Relaxed structures from a DFT study of MoCl adsorbed on Mo(110) precovered with 6.2 I per nm²

They can include metastable forms and reference structures, such as a clean host or a free molecule. Learned potentials proposed many of the starting structures, and made any amorphous part.

A slab (ClI7Mo65), relaxed in rev-vdW-DF2 with the first 32 atoms held:
73
Lattice="10.9074 0 0 -3.6358 10.2836 0 0 0 25" pbc="T T F"
Mo 0 0 6
Mo 2.727 0 6
Mo 5.454 0 6
Mo 8.181 0 6
Mo -0.909 2.571 6
Mo 1.818 2.571 6
Mo 4.545 2.571 6
Mo 7.272 2.571 6
Mo -1.818 5.142 6
Mo 0.909 5.142 6
Mo 3.636 5.142 6
Mo 6.363 5.142 6
Mo -2.727 7.713 6
Mo 0 7.713 6
Mo 2.727 7.713 6
Mo 5.454 7.713 6
Mo 0.909 1.285 8.226
Mo 3.636 1.285 8.226
Mo 6.363 1.285 8.226
Mo 9.089 1.285 8.226
Mo 0 3.856 8.226
Mo 2.727 3.856 8.226
Mo 5.454 3.856 8.226
Mo 8.181 3.856 8.226
Mo -0.909 6.427 8.226
Mo 1.818 6.427 8.226
Mo 4.545 6.427 8.226
Mo 7.272 6.427 8.226
Mo -1.818 8.998 8.226
Mo 0.909 8.998 8.226
Mo 3.636 8.998 8.226
Mo 6.363 8.998 8.226
Mo 4.533 2.559 10.426
Mo 6.361 5.143 10.444
Mo -2.72 7.728 10.426
Mo 2.734 7.708 10.397
Mo 5.45 0.008 10.469
Mo 8.174 0.005 10.463
Mo 10.906 0 10.471
Mo -0.901 2.565 10.488
Mo 1.818 2.573 10.471
Mo 7.282 2.577 10.504
Mo 0.902 5.146 10.463
Mo 3.633 5.14 10.456
Mo 9.088 5.13 10.504
Mo -0.009 7.714 10.469
Mo 5.454 7.716 10.456
Mo -0.893 10.272 10.459
Mo 0.975 1.239 12.543
Mo 0.998 8.935 12.537
Mo 6.338 1.325 12.594
Mo 2.697 3.864 12.568
Mo -0.955 6.438 12.594
Mo 1.804 6.4 12.64
Mo 4.409 6.523 12.616
Mo 3.657 9.02 12.64
Mo 6.345 9.024 12.567
Mo 3.662 1.316 12.729
Mo 8.203 3.841 12.735
Mo 5.454 3.881 12.668
Mo 7.249 6.419 12.667
Mo -1.837 8.964 12.729
Mo 9.077 1.3 12.776
Mo -0.018 3.863 12.776
Mo 6.099 5.327 14.6
I -0.117 9.724 14.937
I 7.37 0.262 14.991
I 0.034 1.904 15.001
I 3.927 3.205 15.023
I 0.392 5.819 14.99
I 7.378 8.084 15.022
Cl 4.18 6.686 15.131
I 8.066 3.938 15.742

A slab (ClI7Mo65), relaxed in rev-vdW-DF2 with the first 32 atoms held:
73
Lattice="10.9074 0 0 -3.6358 10.2836 0 0 0 25" pbc="T T F"
Mo 0 0 6
Mo 2.727 0 6
Mo 5.454 0 6
Mo 8.181 0 6
Mo -0.909 2.571 6
Mo 1.818 2.571 6
Mo 4.545 2.571 6
Mo 7.272 2.571 6
Mo -1.818 5.142 6
Mo 0.909 5.142 6
Mo 3.636 5.142 6
Mo 6.363 5.142 6
Mo -2.727 7.713 6
Mo 0 7.713 6
Mo 2.727 7.713 6
Mo 5.454 7.713 6
Mo 0.909 1.285 8.226
Mo 3.636 1.285 8.226
Mo 6.363 1.285 8.226
Mo 9.089 1.285 8.226
Mo 0 3.856 8.226
Mo 2.727 3.856 8.226
Mo 5.454 3.856 8.226
Mo 8.181 3.856 8.226
Mo -0.909 6.427 8.226
Mo 1.818 6.427 8.226
Mo 4.545 6.427 8.226
Mo 7.272 6.427 8.226
Mo -1.818 8.998 8.226
Mo 0.909 8.998 8.226
Mo 3.636 8.998 8.226
Mo 6.363 8.998 8.226
Mo 4.536 2.55 10.425
Mo 9.986 2.579 10.41
Mo 6.36 5.143 10.445
Mo -2.711 7.728 10.424
Mo 2.707 0.013 10.45
Mo 1.824 2.569 10.466
Mo 7.268 2.564 10.456
Mo -1.814 5.147 10.457
Mo 0.914 5.132 10.465
Mo 3.638 5.15 10.498
Mo 0.001 7.715 10.474
Mo 2.72 7.718 10.483
Mo 5.446 7.707 10.498
Mo -3.632 10.278 10.467
Mo 1.816 10.281 10.474
Mo 4.555 10.281 10.465
Mo 0.809 1.356 12.527
Mo 6.394 1.249 12.567
Mo 2.771 3.842 12.58
Mo 8.289 3.779 12.615
Mo -0.865 6.409 12.566
Mo 0.84 9.046 12.552
Mo 6.39 8.961 12.58
Mo 3.643 1.311 12.739
Mo 9.058 1.27 12.672
Mo 5.479 3.847 12.676
Mo 0.004 3.89 12.673
Mo 4.515 6.447 12.717
Mo 7.288 6.406 12.676
Mo -1.84 8.982 12.739
Mo 1.83 6.419 12.767
Mo 3.646 8.989 12.767
Mo 6.48 5.058 14.568
I 1.878 0.6 14.939
I 5.266 2.1 14.989
I 1.539 4.492 14.995
I -2.045 7.188 14.989
I 1.84 8.339 14.991
I 5.367 9.905 14.995
Cl 4.64 6.358 15.317
I 8.626 3.541 15.421

A slab (ClI7Mo65), relaxed in rev-vdW-DF2 with the first 32 atoms held:
73
Lattice="10.9074 0 0 -3.6358 10.2836 0 0 0 25" pbc="T T F"
Mo 0 0 6
Mo 2.727 0 6
Mo 5.454 0 6
Mo 8.181 0 6
Mo -0.909 2.571 6
Mo 1.818 2.571 6
Mo 4.545 2.571 6
Mo 7.272 2.571 6
Mo -1.818 5.142 6
Mo 0.909 5.142 6
Mo 3.636 5.142 6
Mo 6.363 5.142 6
Mo -2.727 7.713 6
Mo 0 7.713 6
Mo 2.727 7.713 6
Mo 5.454 7.713 6
Mo 0.909 1.285 8.226
Mo 3.636 1.285 8.226
Mo 6.363 1.285 8.226
Mo 9.089 1.285 8.226
Mo 0 3.856 8.226
Mo 2.727 3.856 8.226
Mo 5.454 3.856 8.226
Mo 8.181 3.856 8.226
Mo -0.909 6.427 8.226
Mo 1.818 6.427 8.226
Mo 4.545 6.427 8.226
Mo 7.272 6.427 8.226
Mo -1.818 8.998 8.226
Mo 0.909 8.998 8.226
Mo 3.636 8.998 8.226
Mo 6.363 8.998 8.226
Mo 0.002 0.033 10.423
Mo 5.452 7.698 10.446
Mo 8.162 7.732 10.426
Mo -0.9 10.271 10.45
Mo 8.162 0.003 10.476
Mo -0.888 2.564 10.457
Mo 1.823 2.579 10.479
Mo 4.527 2.576 10.456
Mo 7.277 2.568 10.476
Mo -1.805 5.128 10.471
Mo 3.631 5.142 10.477
Mo 6.357 5.131 10.454
Mo 0.905 5.151 10.456
Mo 0.009 7.708 10.467
Mo 2.739 7.704 10.468
Mo 1.813 10.278 10.473
Mo 0.95 1.233 12.546
Mo 2.675 3.896 12.548
Mo -0.967 6.473 12.54
Mo 6.3 1.313 12.569
Mo 8.233 3.791 12.583
Mo 4.573 6.41 12.607
Mo 0.969 8.975 12.573
Mo 6.386 9.043 12.569
Mo 3.629 1.263 12.749
Mo 5.481 3.843 12.735
Mo 1.824 6.438 12.733
Mo 7.267 6.412 12.7
Mo -1.837 9.006 12.658
Mo 9.074 1.311 12.79
Mo 0 3.852 12.768
Mo 3.688 9.004 12.766
Mo 6.07 7.708 14.529
I 7.279 0.624 15.027
I -0.065 1.952 14.992
I 3.755 3.12 14.964
I 7.212 4.734 15.018
I 0.061 5.733 14.984
I -0.343 9.616 14.966
I 3.468 7.062 15.189
Cl 7.224 8.359 16.461

A slab (ClI7Mo65), relaxed in rev-vdW-DF2 with the first 32 atoms held:
73
Lattice="10.9074 0 0 -3.6358 10.2836 0 0 0 25" pbc="T T F"
Mo 0 0 6
Mo 2.727 0 6
Mo 5.454 0 6
Mo 8.181 0 6
Mo -0.909 2.571 6
Mo 1.818 2.571 6
Mo 4.545 2.571 6
Mo 7.272 2.571 6
Mo -1.818 5.142 6
Mo 0.909 5.142 6
Mo 3.636 5.142 6
Mo 6.363 5.142 6
Mo -2.727 7.713 6
Mo 0 7.713 6
Mo 2.727 7.713 6
Mo 5.454 7.713 6
Mo 0.909 1.285 8.226
Mo 3.636 1.285 8.226
Mo 6.363 1.285 8.226
Mo 9.089 1.285 8.226
Mo 0 3.856 8.226
Mo 2.727 3.856 8.226
Mo 5.454 3.856 8.226
Mo 8.181 3.856 8.226
Mo -0.909 6.427 8.226
Mo 1.818 6.427 8.226
Mo 4.545 6.427 8.226
Mo 7.272 6.427 8.226
Mo -1.818 8.998 8.226
Mo 0.909 8.998 8.226
Mo 3.636 8.998 8.226
Mo 6.363 8.998 8.226
Mo 4.519 2.551 10.416
Mo 6.391 5.121 10.414
Mo -2.716 7.743 10.416
Mo 8.166 0.013 10.455
Mo 10.897 0.013 10.482
Mo -0.905 2.568 10.486
Mo 1.802 2.576 10.482
Mo 7.276 2.56 10.458
Mo -1.806 5.141 10.458
Mo 3.616 5.145 10.478
Mo 0.892 5.151 10.455
Mo 0.014 7.71 10.468
Mo 2.742 7.702 10.47
Mo 5.444 7.731 10.478
Mo -0.895 10.274 10.463
Mo 1.825 10.271 10.468
Mo 0.976 1.238 12.577
Mo 6.344 1.285 12.553
Mo 5.41 3.783 12.623
Mo 2.644 3.889 12.598
Mo 4.673 6.336 12.591
Mo -0.915 6.445 12.553
Mo 7.326 6.493 12.622
Mo 0.956 8.965 12.557
Mo 6.304 9.065 12.598
Mo 3.651 1.291 12.714
Mo 8.141 3.884 12.677
Mo -1.818 8.982 12.714
Mo 9.086 1.286 12.777
Mo -0.002 3.86 12.778
Mo 1.836 6.414 12.772
Mo 3.654 8.985 12.773
Mo 6.726 4.885 14.464
I 7.339 0.601 15.018
I -0.066 1.975 15.001
I 3.951 3.271 15.011
I 0.062 5.735 15.018
I 3.538 7.139 14.969
I 7.323 8.039 15.011
I -0.151 9.748 14.966
Cl 7.611 4.257 16.551
